Relaxed structures from a DFT study of Hf(OEt)4 adsorbed on hydroxylated α-Al2O3(0001), with 15.3 bridging OH per nm²

They can include metastable forms and reference structures, such as a clean host or a free molecule. Learned potentials proposed many of the starting structures, and made any amorphous part.

The free adsorbate (C8H20HfO4), relaxed in r2SCAN+rVV10:
33
C8H20HfO4
Hf -0.331 0.6 0.286
C -1.192 1.72 -3.325
C -1.859 2.282 -2.084
O -1.364 1.68 -0.923
H -1.584 2.198 -4.225
H -0.114 1.885 -3.285
H -1.37 0.645 -3.399
H -1.694 3.365 -2.024
H -2.943 2.122 -2.134
C 1.362 -2.781 -0.839
C 1.728 -1.395 -1.334
O 0.938 -0.413 -0.729
H 0.316 -2.999 -1.057
H 1.507 -2.85 0.241
H 1.983 -3.539 -1.321
H 1.6 -1.336 -2.421
H 2.783 -1.184 -1.12
C 2.985 1.934 1.879
C 1.593 2.406 2.252
O 0.614 1.731 1.52
H 3.09 0.865 2.077
H 3.173 2.104 0.817
H 3.743 2.469 2.455
H 1.499 3.484 2.068
H 1.415 2.245 3.322
C -2.157 -2.892 1.446
C -2.353 -1.462 1.91
O -1.485 -0.593 1.245
H -2.353 -2.975 0.375
H -1.133 -3.217 1.633
H -2.836 -3.565 1.974
H -3.388 -1.146 1.729
H -2.176 -1.39 2.991

A slab (Al49C8H41HfO88), relaxed in r2SCAN+rVV10 with the first 35 atoms held:
187
Lattice="12.5758 0 0 -6.2879 10.891 0 0 0 31" pbc="T T F"
Al 0.001 0 5
Al 8.085 1.556 5
Al 3.594 3.112 5
Al -0.897 4.668 5
Al 7.187 6.224 5
Al 2.696 7.78 5
Al -1.796 9.335 5
O 11.002 0.59 5.137
O 1.299 1.069 5.137
O 3.871 1.453 5.137
O 6.511 2.146 5.137
O 9.383 2.625 5.137
O -0.621 3.009 5.137
O 2.019 3.702 5.137
O 4.892 4.181 5.137
O 7.464 4.565 5.137
O -2.472 5.258 5.137
O 0.401 5.737 5.137
O 2.972 6.121 5.137
O 5.612 6.814 5.137
O -4.091 7.293 5.137
O -1.519 7.677 5.137
O 1.121 8.369 5.137
O 3.994 8.848 5.137
O 6.565 9.233 5.137
O -3.37 9.925 5.137
O -0.498 10.404 5.137
O 2.074 10.789 5.137
Al 5.391 1.038 6.002
Al 0.899 2.594 6.002
Al 8.984 4.149 6.002
Al 4.492 5.705 6.002
Al 0.001 7.261 6.002
Al -4.49 8.817 6.002
Al 3.594 10.373 6.002
Al 2.697 0.519 6.28
Al 10.78 2.076 6.28
Al 6.288 3.631 6.279
Al 1.797 5.187 6.283
Al -2.693 6.743 6.281
Al 5.39 8.298 6.282
Al 0.899 9.853 6.281
O 4.277 0.064 7.28
O 6.788 0.558 7.275
O 9.601 0.932 7.282
O -0.216 1.619 7.28
O 2.296 2.112 7.278
O 5.105 2.488 7.277
O 7.864 3.179 7.274
O 10.382 3.671 7.278
O 0.611 4.042 7.283
O 3.379 4.734 7.278
O 5.891 5.228 7.278
O 8.698 5.601 7.278
O -1.113 6.287 7.281
O 1.4 6.78 7.282
O 4.209 7.158 7.281
O 6.971 7.845 7.279
O -3.091 8.337 7.277
O -0.281 8.711 7.279
O 2.481 9.4 7.281
O 4.991 9.9 7.283
O -4.772 10.27 7.28
Al 0.007 0.001 8.142
Al 8.08 1.555 8.144
Al 3.593 3.111 8.147
Al -0.9 4.667 8.161
Al 7.186 6.224 8.15
Al 2.697 7.778 8.158
Al -1.791 9.331 8.152
Al 5.384 1.035 8.611
Al 0.899 2.599 8.614
Al 8.978 4.157 8.603
Al 4.489 5.707 8.613
Al 0.003 7.254 8.617
Al -4.489 8.816 8.611
Al 3.592 10.373 8.615
O 9.176 2.52 9.438
O 6.553 9.45 9.446
O 8.358 0.118 9.457
O 11.195 0.495 9.492
O 1.101 0.969 9.482
O 3.868 1.674 9.463
O 6.689 2.029 9.467
O -0.631 3.202 9.473
O 2.214 3.596 9.453
O 4.712 4.075 9.462
O 7.465 4.788 9.465
O -2.285 5.141 9.464
O 0.212 5.619 9.472
O 2.977 6.346 9.47
O 5.798 6.7 9.471
O 8.303 7.187 9.466
O -1.515 7.897 9.464
O 1.309 8.256 9.469
O 3.812 8.748 9.472
O -3.179 9.809 9.463
O -0.681 10.297 9.466
Al 2.708 0.511 10.4
Al 10.729 2.086 10.351
Al 6.29 3.625 10.384
Al 1.803 5.188 10.405
Al -2.684 6.734 10.382
Al 5.391 8.291 10.402
Al 0.902 9.848 10.387
Al 8.06 1.565 10.715
Al 3.58 3.134 10.71
Al -0.904 4.673 10.748
Al 7.168 6.24 10.719
Al 2.68 7.801 10.734
Al -1.814 9.354 10.724
Al 6.278 10.874 10.701
O 9.617 1.114 11.545
O 0.641 4.266 11.55
O -4.747 10.411 11.513
O 6.948 0.441 11.619
O 2.416 2.015 11.561
H 0.472 2.067 11.604
O 5.113 2.649 11.565
O 7.67 3.096 11.618
O 10.534 3.531 11.551
H 8.415 3.721 11.601
O 3.185 4.647 11.63
O 6.045 5.106 11.611
O 8.707 5.767 11.58
O -1.327 6.203 11.631
O 1.545 6.684 11.598
O 4.221 7.327 11.582
O 6.773 7.761 11.627
O -2.929 8.215 11.624
H 7.521 8.382 11.639
O -0.273 8.882 11.571
O 2.28 9.33 11.629
O 5.151 9.784 11.609
H 3.031 9.949 11.644
O -2.216 10.876 11.629
H 4.817 0.607 11.664
H 3.936 5.264 11.661
H -0.554 6.794 11.657
O -0.31 1.503 11.802
H 7.369 0.142 12.43
H 0.892 3.858 12.387
H 6.446 4.82 12.435
H 1.843 6.355 12.449
H -2.483 7.904 12.417
H 9.747 1.425 12.458
H 2.631 1.828 12.477
H 5.266 2.909 12.473
H 10.553 3.305 12.488
H 8.848 6.11 12.462
H 4.38 7.622 12.478
H -0.11 9.153 12.474
H 5.543 9.605 12.474
H -4.694 10.51 12.467
H 8.774 4.233 13.835
O 10.358 2.076 13.949
O 1.065 2.865 13.926
H -3.493 9.564 14.015
O -6.019 10.472 13.998
Hf -0.318 1.471 14.086
H 2.559 4.214 14.24
H 0.336 5.409 14.165
H 6.855 8.486 14.374
H 8.403 1.887 14.533
C 9.313 2.415 14.844
C 1.677 3.826 14.765
C 9.063 3.91 14.837
C 7.083 9.458 14.83
C -3.991 9.612 14.987
H 9.964 4.452 15.133
C 0.716 4.956 15.085
H -3.753 10.574 15.449
H 8.26 4.168 15.531
H -3.587 8.818 15.621
H 2.016 3.342 15.69
H -0.137 4.578 15.655
H 1.209 5.73 15.679
H 6.59 9.498 15.81
H 9.577 2.072 15.852
O -0.34 1.537 16.01
C -0.244 1.73 17.389
H 1.892 1.447 17.497
H -0.207 2.807 17.605
H -5.336 10.866 17.773
H 11.43 1.335 17.874
C 0.987 1.049 17.96
H 1.051 1.211 19.038

A slab (Al49C8H41HfO88), relaxed in r2SCAN+rVV10 with the first 35 atoms held:
187
Lattice="12.5758 0 0 -6.2879 10.891 0 0 0 31" pbc="T T F"
Al 0.001 0 5
Al 8.085 1.556 5
Al 3.594 3.112 5
Al -0.897 4.668 5
Al 7.187 6.224 5
Al 2.696 7.78 5
Al -1.796 9.335 5
O 11.002 0.59 5.137
O 1.299 1.069 5.137
O 3.871 1.453 5.137
O 6.511 2.146 5.137
O 9.383 2.625 5.137
O -0.621 3.009 5.137
O 2.019 3.702 5.137
O 4.892 4.181 5.137
O 7.464 4.565 5.137
O -2.472 5.258 5.137
O 0.401 5.737 5.137
O 2.972 6.121 5.137
O 5.612 6.814 5.137
O -4.091 7.293 5.137
O -1.519 7.677 5.137
O 1.121 8.369 5.137
O 3.994 8.848 5.137
O 6.565 9.233 5.137
O -3.37 9.925 5.137
O -0.498 10.404 5.137
O 2.074 10.789 5.137
Al 5.391 1.038 6.002
Al 0.899 2.594 6.002
Al 8.984 4.149 6.002
Al 4.492 5.705 6.002
Al 0.001 7.261 6.002
Al -4.49 8.817 6.002
Al 3.594 10.373 6.002
Al 2.696 0.52 6.28
Al 10.779 2.075 6.279
Al 6.289 3.631 6.284
Al 1.799 5.187 6.281
Al -2.695 6.742 6.282
Al 5.39 8.297 6.282
Al 0.901 9.854 6.28
O 4.275 0.064 7.28
O 6.787 0.557 7.278
O 9.596 0.932 7.277
O -0.22 1.623 7.274
O 2.298 2.115 7.277
O 5.103 2.486 7.284
O 7.87 3.179 7.279
O 10.382 3.672 7.278
O 0.614 4.046 7.278
O 3.378 4.732 7.28
O 5.892 5.225 7.281
O 8.7 5.603 7.281
O -1.113 6.29 7.279
O 1.4 6.781 7.277
O 4.21 7.155 7.279
O 6.973 7.844 7.281
O -3.093 8.344 7.282
O -0.28 8.714 7.28
O 2.48 9.399 7.279
O 4.992 9.894 7.275
O -4.771 10.268 7.282
Al 12.572 0 8.143
Al 8.085 1.555 8.149
Al -1.79 9.336 8.142
Al 3.591 3.112 8.16
Al -0.899 4.669 8.151
Al 7.189 6.222 8.157
Al 2.7 7.775 8.151
Al 5.389 1.044 8.613
Al 0.893 2.603 8.603
Al 8.98 4.151 8.614
Al 4.494 5.698 8.616
Al 0.003 7.26 8.611
Al -4.492 8.819 8.615
Al 3.589 10.37 8.611
O 1.091 0.966 9.437
O -1.531 7.895 9.445
O 8.361 0.117 9.463
O 11.182 0.474 9.466
O 3.858 1.647 9.473
O 6.705 2.036 9.458
O 9.202 2.518 9.463
O -0.622 3.233 9.463
O 2.207 3.585 9.463
O 4.704 4.063 9.47
O 7.467 4.792 9.47
O -2.287 5.146 9.471
O 0.218 5.631 9.467
O 2.976 6.34 9.465
O 5.801 6.7 9.47
O 8.304 7.195 9.475
O 1.314 8.254 9.461
O 3.811 8.741 9.465
O 6.56 9.453 9.455
O -3.172 9.829 9.492
O -0.692 10.309 9.482
Al 2.643 0.528 10.348
Al 10.781 2.07 10.383
Al 6.292 3.631 10.405
Al 1.807 5.177 10.384
Al -2.691 6.739 10.399
Al 5.393 8.294 10.386
Al 0.914 9.846 10.398
Al 12.553 0.013 10.715
Al 8.07 1.577 10.714
Al 3.586 3.116 10.748
Al -0.916 4.686 10.721
Al 7.17 6.245 10.734
Al 2.678 7.795 10.723
Al -1.797 9.326 10.702
O 5.134 2.684 11.536
O -0.248 8.852 11.504
O -4.752 10.44 11.526
O 6.928 0.449 11.589
H 4.947 0.554 11.608
O 9.607 1.095 11.564
O -0.417 1.54 11.621
O 2.449 1.97 11.556
H 0.321 2.173 11.617
O 7.677 3.098 11.625
O -2.042 3.553 11.609
O 0.623 4.204 11.574
O 3.164 4.643 11.632
O 6.035 5.125 11.6
O 8.714 5.778 11.581
O -1.309 6.208 11.626
O 1.561 6.658 11.621
H -0.558 6.826 11.635
O 4.22 7.326 11.571
O 6.773 7.776 11.629
O -2.919 8.235 11.624
H 7.521 8.398 11.634
O 2.284 9.319 11.629
O 5.148 9.78 11.616
H 8.429 3.713 11.65
H 3.936 5.235 11.663
H 3.037 9.934 11.653
O -2.097 10.847 11.807
H 5.344 2.409 12.439
H -1.65 3.267 12.437
H 6.338 4.799 12.449
H 1.991 6.353 12.424
H 5.553 9.491 12.438
H -4.579 10.717 12.445
H 7.242 0.197 12.461
H 9.778 1.331 12.475
H 2.428 1.766 12.496
H 0.776 4.507 12.469
H 8.871 6.066 12.48
H 4.383 7.594 12.475
H -2.5 8.014 12.465
H -0.23 8.973 12.46
O 2.256 0.374 13.946
H 7.985 2.182 13.886
O 5.403 1.493 13.989
H 1.254 8.324 13.999
O -1.332 8.995 13.986
H 7.074 9.051 14.134
Hf -2.087 10.826 14.087
H 0.262 0.633 14.298
H -0.876 7.044 14.378
H 5.947 3.355 14.633
C 1.135 0.191 14.794
C -0.723 8.035 14.825
C 7.589 1.985 14.884
C 6.107 2.303 14.906
C 0.761 8.314 14.976
H 7.757 0.936 15.143
C -5.388 9.608 15.069
H 0.917 9.287 15.449
H 8.128 2.606 15.604
H 1.237 7.551 15.598
H -4.538 9.182 15.61
H 1.301 0.731 15.734
H 6.29 9.462 15.674
H -1.216 8.044 15.806
H 5.694 2.16 15.913
O -2.123 10.805 16.012
C -2.108 10.846 17.406
H 6.299 0.318 17.576
H 3.879 0.956 17.744
H -0.44 9.5 17.66
H -2.853 10.139 17.798
C -0.735 10.508 17.958
H -0.733 10.561 19.049

A slab (Al49C8H41HfO88), relaxed in r2SCAN+rVV10 with the first 35 atoms held:
187
Lattice="12.5758 0 0 -6.2879 10.891 0 0 0 31" pbc="T T F"
Al 0.001 0 5
Al 8.085 1.556 5
Al 3.594 3.112 5
Al -0.897 4.668 5
Al 7.187 6.224 5
Al 2.696 7.78 5
Al -1.796 9.335 5
O 11.002 0.59 5.137
O 1.299 1.069 5.137
O 3.871 1.453 5.137
O 6.511 2.146 5.137
O 9.383 2.625 5.137
O -0.621 3.009 5.137
O 2.019 3.702 5.137
O 4.892 4.181 5.137
O 7.464 4.565 5.137
O -2.472 5.258 5.137
O 0.401 5.737 5.137
O 2.972 6.121 5.137
O 5.612 6.814 5.137
O -4.091 7.293 5.137
O -1.519 7.677 5.137
O 1.121 8.369 5.137
O 3.994 8.848 5.137
O 6.565 9.233 5.137
O -3.37 9.925 5.137
O -0.498 10.404 5.137
O 2.074 10.789 5.137
Al 5.391 1.038 6.002
Al 0.899 2.594 6.002
Al 8.984 4.149 6.002
Al 4.492 5.705 6.002
Al 0.001 7.261 6.002
Al -4.49 8.817 6.002
Al 3.594 10.373 6.002
Al 2.697 0.52 6.28
Al 10.78 2.074 6.282
Al 6.289 3.63 6.282
Al 1.799 5.187 6.281
Al -2.694 6.742 6.28
Al 5.389 8.299 6.28
Al 0.899 9.854 6.282
O 4.277 0.064 7.28
O 6.79 0.557 7.281
O 9.599 0.935 7.279
O -0.215 1.623 7.28
O 2.299 2.114 7.278
O 5.108 2.486 7.279
O 7.869 3.177 7.281
O 10.381 3.677 7.285
O 0.618 4.046 7.28
O 3.378 4.731 7.28
O 5.89 5.226 7.276
O 8.701 5.6 7.282
O -1.114 6.286 7.281
O 1.397 6.778 7.279
O 4.207 7.156 7.278
O 6.966 7.847 7.274
O -3.092 8.337 7.278
O -0.287 8.709 7.279
O 2.483 9.402 7.275
O 4.994 9.896 7.278
O -4.775 10.269 7.279
Al -0.891 4.668 8.147
Al 7.181 6.223 8.145
Al 2.695 7.78 8.15
Al -0.001 0.003 8.151
Al 8.088 1.556 8.154
Al 3.597 3.109 8.152
Al -1.796 9.333 8.152
Al 5.391 1.031 8.613
Al 0.901 2.596 8.614
Al 8.981 4.151 8.616
Al 4.484 5.703 8.614
Al 0.006 7.258 8.614
Al -4.498 8.827 8.602
Al 3.593 10.373 8.612
O 8.274 7.188 9.437
O 1.316 8.274 9.438
O 8.366 0.12 9.468
O 11.185 0.479 9.47
O 1.116 0.965 9.467
O 3.874 1.669 9.466
O 6.696 2.028 9.47
O 9.196 2.521 9.467
O -0.631 3.229 9.452
O 2.211 3.586 9.467
O 4.712 4.071 9.465
O 7.462 4.786 9.464
O -2.285 5.169 9.493
O 0.199 5.627 9.483
O 2.969 6.34 9.465
O 5.792 6.697 9.467
O -1.52 7.871 9.475
O 3.813 8.744 9.465
O 6.566 9.459 9.464
O -3.182 9.812 9.459
O -0.685 10.285 9.469
Al -2.756 6.755 10.348
Al 2.702 0.51 10.386
Al 10.775 2.073 10.4
Al 6.293 3.623 10.389
Al 1.813 5.181 10.423
Al 5.394 8.297 10.387
Al 0.907 9.843 10.383
Al 12.555 0.021 10.72
Al 8.062 1.568 10.727
Al 3.581 3.125 10.721
Al -0.906 4.662 10.709
Al 7.153 6.234 10.719
Al 2.688 7.794 10.718
Al -1.809 9.342 10.731
O 0.637 4.189 11.54
O 1.557 6.67 11.522
O -2.949 8.205 11.534
O -0.263 8.846 11.546
O 6.931 0.43 11.601
O 9.601 1.102 11.582
O -0.422 1.541 11.624
O 2.462 1.987 11.62
H 0.316 2.174 11.624
O 5.121 2.646 11.571
O 7.668 3.094 11.63
O -2.053 3.567 11.582
H 8.428 3.702 11.648
O 3.18 4.63 11.636
O 6.049 5.103 11.623
O 8.707 5.797 11.571
H -0.543 6.858 11.603
O 4.231 7.321 11.559
O 6.773 7.768 11.621
H 7.524 8.387 11.615
O 2.274 9.308 11.634
O 5.145 9.78 11.611
O -4.77 10.435 11.58
O -2.216 10.859 11.636
H 4.833 0.575 11.662
H 3.907 5.271 11.681
H 3.025 9.927 11.666
O -1.226 6.179 11.809
H 7.292 0.139 12.441
H 2.892 1.699 12.429
H 6.476 4.812 12.433
H 5.545 9.486 12.433
H 9.766 1.409 12.474
H 5.273 2.938 12.47
H -1.712 3.427 12.479
H 0.82 4.253 12.477
H 8.809 6.158 12.464
H 1.307 6.715 12.454
H 4.378 7.547 12.476
H -2.868 7.937 12.463
H -0.054 8.936 12.477
H -4.633 10.76 12.471
H 0.807 2.14 13.866
O -2.99 6.977 13.931
O 0.456 7.123 13.939
O -0.999 4.108 14.048
H -3.038 9.642 14.05
H 2.88 6.035 14.057
Hf -1.207 6.07 14.089
H 2.018 8.4 14.228
H 7.79 7.851 14.351
H 11.059 2.247 14.726
C 1.527 7.57 14.75
C -3.79 7.759 14.801
C 0.611 2.512 14.874
C -0.804 3.049 14.96
C 2.516 6.448 15.002
C -3.175 9.131 15.007
H 1.335 3.298 15.104
H -2.197 9.04 15.487
H 0.755 1.693 15.583
H 2.04 5.642 15.565
H 3.371 6.809 15.58
H -3.811 9.749 15.646
H 1.127 7.952 15.698
H -3.897 7.24 15.762
H -1.023 3.399 15.978
O -1.243 6.17 16.01
C -1.289 6.299 17.398
H 0.841 6.492 17.69
H -1.508 7.343 17.661
H 0.242 4.83 17.783
H -2.115 5.69 17.79
C 0.017 5.868 18.039
H -0.042 5.95 19.127

A slab (Al49C8H41HfO88), relaxed in r2SCAN+rVV10 with the first 35 atoms held:
187
Lattice="12.5758 0 0 -6.2879 10.891 0 0 0 31" pbc="T T F"
Al 0.001 0 5
Al 8.085 1.556 5
Al 3.594 3.112 5
Al -0.897 4.668 5
Al 7.187 6.224 5
Al 2.696 7.78 5
Al -1.796 9.335 5
O 11.002 0.59 5.137
O 1.299 1.069 5.137
O 3.871 1.453 5.137
O 6.511 2.146 5.137
O 9.383 2.625 5.137
O -0.621 3.009 5.137
O 2.019 3.702 5.137
O 4.892 4.181 5.137
O 7.464 4.565 5.137
O -2.472 5.258 5.137
O 0.401 5.737 5.137
O 2.972 6.121 5.137
O 5.612 6.814 5.137
O -4.091 7.293 5.137
O -1.519 7.677 5.137
O 1.121 8.369 5.137
O 3.994 8.848 5.137
O 6.565 9.233 5.137
O -3.37 9.925 5.137
O -0.498 10.404 5.137
O 2.074 10.789 5.137
Al 5.391 1.038 6.002
Al 0.899 2.594 6.002
Al 8.984 4.149 6.002
Al 4.492 5.705 6.002
Al 0.001 7.261 6.002
Al -4.49 8.817 6.002
Al 3.594 10.373 6.002
Al 2.696 0.52 6.28
Al 10.78 2.074 6.282
Al 6.289 3.63 6.281
Al 1.799 5.186 6.281
Al -2.694 6.742 6.28
Al 5.389 8.299 6.28
Al 0.899 9.854 6.282
O 4.277 0.064 7.28
O 6.79 0.557 7.28
O 9.598 0.934 7.278
O -0.216 1.623 7.28
O 2.298 2.114 7.278
O 5.107 2.487 7.279
O 7.868 3.178 7.28
O 10.381 3.677 7.285
O 0.618 4.046 7.28
O 3.378 4.731 7.28
O 5.89 5.226 7.276
O 8.701 5.6 7.282
O -1.114 6.287 7.281
O 1.397 6.778 7.28
O 4.206 7.155 7.278
O 6.966 7.847 7.274
O -3.091 8.337 7.279
O -0.287 8.709 7.279
O 2.481 9.401 7.276
O 4.993 9.895 7.278
O -4.776 10.269 7.278
Al -0.891 4.668 8.148
Al 7.181 6.223 8.145
Al -0.001 0.002 8.151
Al 8.088 1.556 8.152
Al 3.596 3.108 8.152
Al 2.696 7.779 8.151
Al -1.795 9.334 8.151
Al 5.39 1.033 8.613
Al 0.9 2.595 8.614
Al 8.982 4.151 8.617
Al 4.484 5.702 8.614
Al 0.005 7.257 8.614
Al -4.499 8.826 8.603
Al 3.592 10.372 8.612
O 8.275 7.188 9.438
O 1.311 8.27 9.444
O 8.363 0.119 9.466
O 11.184 0.478 9.469
O 1.115 0.964 9.467
O 3.873 1.669 9.466
O 6.694 2.029 9.47
O 9.194 2.517 9.46
O -0.629 3.229 9.453
O 2.21 3.585 9.467
O 4.711 4.072 9.466
O 7.464 4.787 9.466
O -2.284 5.172 9.492
O 0.197 5.626 9.484
O 2.967 6.34 9.463
O 5.791 6.697 9.467
O -1.515 7.873 9.48
O 3.811 8.742 9.464
O 6.565 9.458 9.464
O -3.182 9.811 9.459
O -0.684 10.287 9.469
Al -2.754 6.756 10.349
Al 2.701 0.51 10.386
Al 10.773 2.071 10.4
Al 6.292 3.624 10.39
Al 1.81 5.181 10.415
Al 5.39 8.296 10.387
Al 0.907 9.843 10.383
Al 12.553 0.022 10.72
Al 8.06 1.569 10.724
Al 3.579 3.127 10.722
Al -0.907 4.657 10.713
Al 7.154 6.235 10.719
Al 2.681 7.788 10.722
Al -1.808 9.341 10.728
O 0.637 4.182 11.548
O 1.539 6.668 11.526
O -2.945 8.204 11.534
O 6.933 0.431 11.605
O 9.597 1.098 11.58
O -0.427 1.538 11.626
O 2.464 1.985 11.622
H 0.304 2.177 11.639
O 5.119 2.648 11.572
O 7.668 3.094 11.627
O 10.508 3.562 11.556
H 8.431 3.697 11.644
O 3.171 4.631 11.634
O 6.05 5.103 11.624
O 8.707 5.802 11.578
O 4.226 7.317 11.559
O 6.77 7.768 11.621
H 7.52 8.388 11.619
O -0.267 8.854 11.57
O 2.28 9.313 11.624
O 5.141 9.778 11.609
H 3.033 9.929 11.648
O -4.772 10.436 11.582
O -2.214 10.86 11.634
H 4.831 0.58 11.658
H 3.896 5.274 11.689
H -0.515 6.821 11.651
O -1.224 6.16 11.829
H 7.314 0.157 12.443
H 2.9 1.694 12.427
H 6.48 4.811 12.432
H 5.537 9.488 12.434
H 9.766 1.405 12.472
H 5.272 2.939 12.471
H -1.793 3.436 12.481
H 0.866 4.308 12.469
H 8.799 6.184 12.463
H 1.382 6.628 12.481
H 4.377 7.54 12.476
H -2.843 7.934 12.461
H -0.104 9.088 12.485
H -4.647 10.777 12.469
H 0.904 2.431 13.881
O -2.964 7.027 13.936
H -3.098 9.693 13.904
O 0.555 6.74 14.024
H 1.796 9.111 13.963
O -1.275 4 14.059
Hf -1.264 5.971 14.104
H 7.796 7.868 14.346
H 11.153 2.047 14.648
H 2.483 6.841 14.694
C -3.771 7.831 14.777
C 0.603 2.726 14.888
C -0.893 2.964 14.939
C -3.198 9.232 14.891
C 1.492 7.232 14.96
C 1.513 8.748 14.955
H 1.145 3.636 15.164
H 0.525 9.14 15.215
H -2.207 9.201 15.35
H -3.84 9.864 15.511
H 0.891 1.933 15.584
H 2.231 9.129 15.685
H -3.841 7.363 15.767
H -1.208 3.222 15.959
O -1.301 6.07 16.025
H 1.244 6.851 15.96
C -1.266 6.148 17.418
H -0.38 8.114 17.497
H -2.147 8.111 17.572
H -2.141 5.629 17.832
H -0.376 5.621 17.789
C -1.248 7.587 17.899
H -1.202 7.628 18.99

The free adsorbate (C8H20HfO4), relaxed in r2SCAN+rVV10:
33
C8H20HfO4
Hf -0.191 -0.16 0.362
C 0.833 2.947 -1.887
C 1.736 2.18 -0.941
O 1.051 1.13 -0.324
H 1.377 3.766 -2.362
H 0.451 2.288 -2.668
H -0.019 3.365 -1.346
H 2.595 1.772 -1.488
H 2.132 2.852 -0.17
C 0.67 -1.915 3.728
C 0.101 -0.514 3.616
O -0.113 -0.155 2.282
H 1.627 -1.98 3.205
H -0.012 -2.64 3.281
H 0.829 -2.186 4.774
H 0.786 0.21 4.075
H -0.849 -0.449 4.16
C -3.241 1.97 -1.333
C -3.252 0.623 -0.638
O -1.968 0.258 -0.225
H -2.874 2.744 -0.657
H -2.59 1.943 -2.208
H -4.248 2.244 -1.658
H -3.643 -0.147 -1.315
H -3.916 0.655 0.235
C 2.217 -2.345 -1.689
C 1.002 -2.901 -0.97
O 0.304 -1.895 -0.295
H 1.915 -1.593 -2.42
H 2.898 -1.875 -0.977
H 2.755 -3.139 -2.21
H 0.328 -3.385 -1.688
H 1.309 -3.667 -0.247
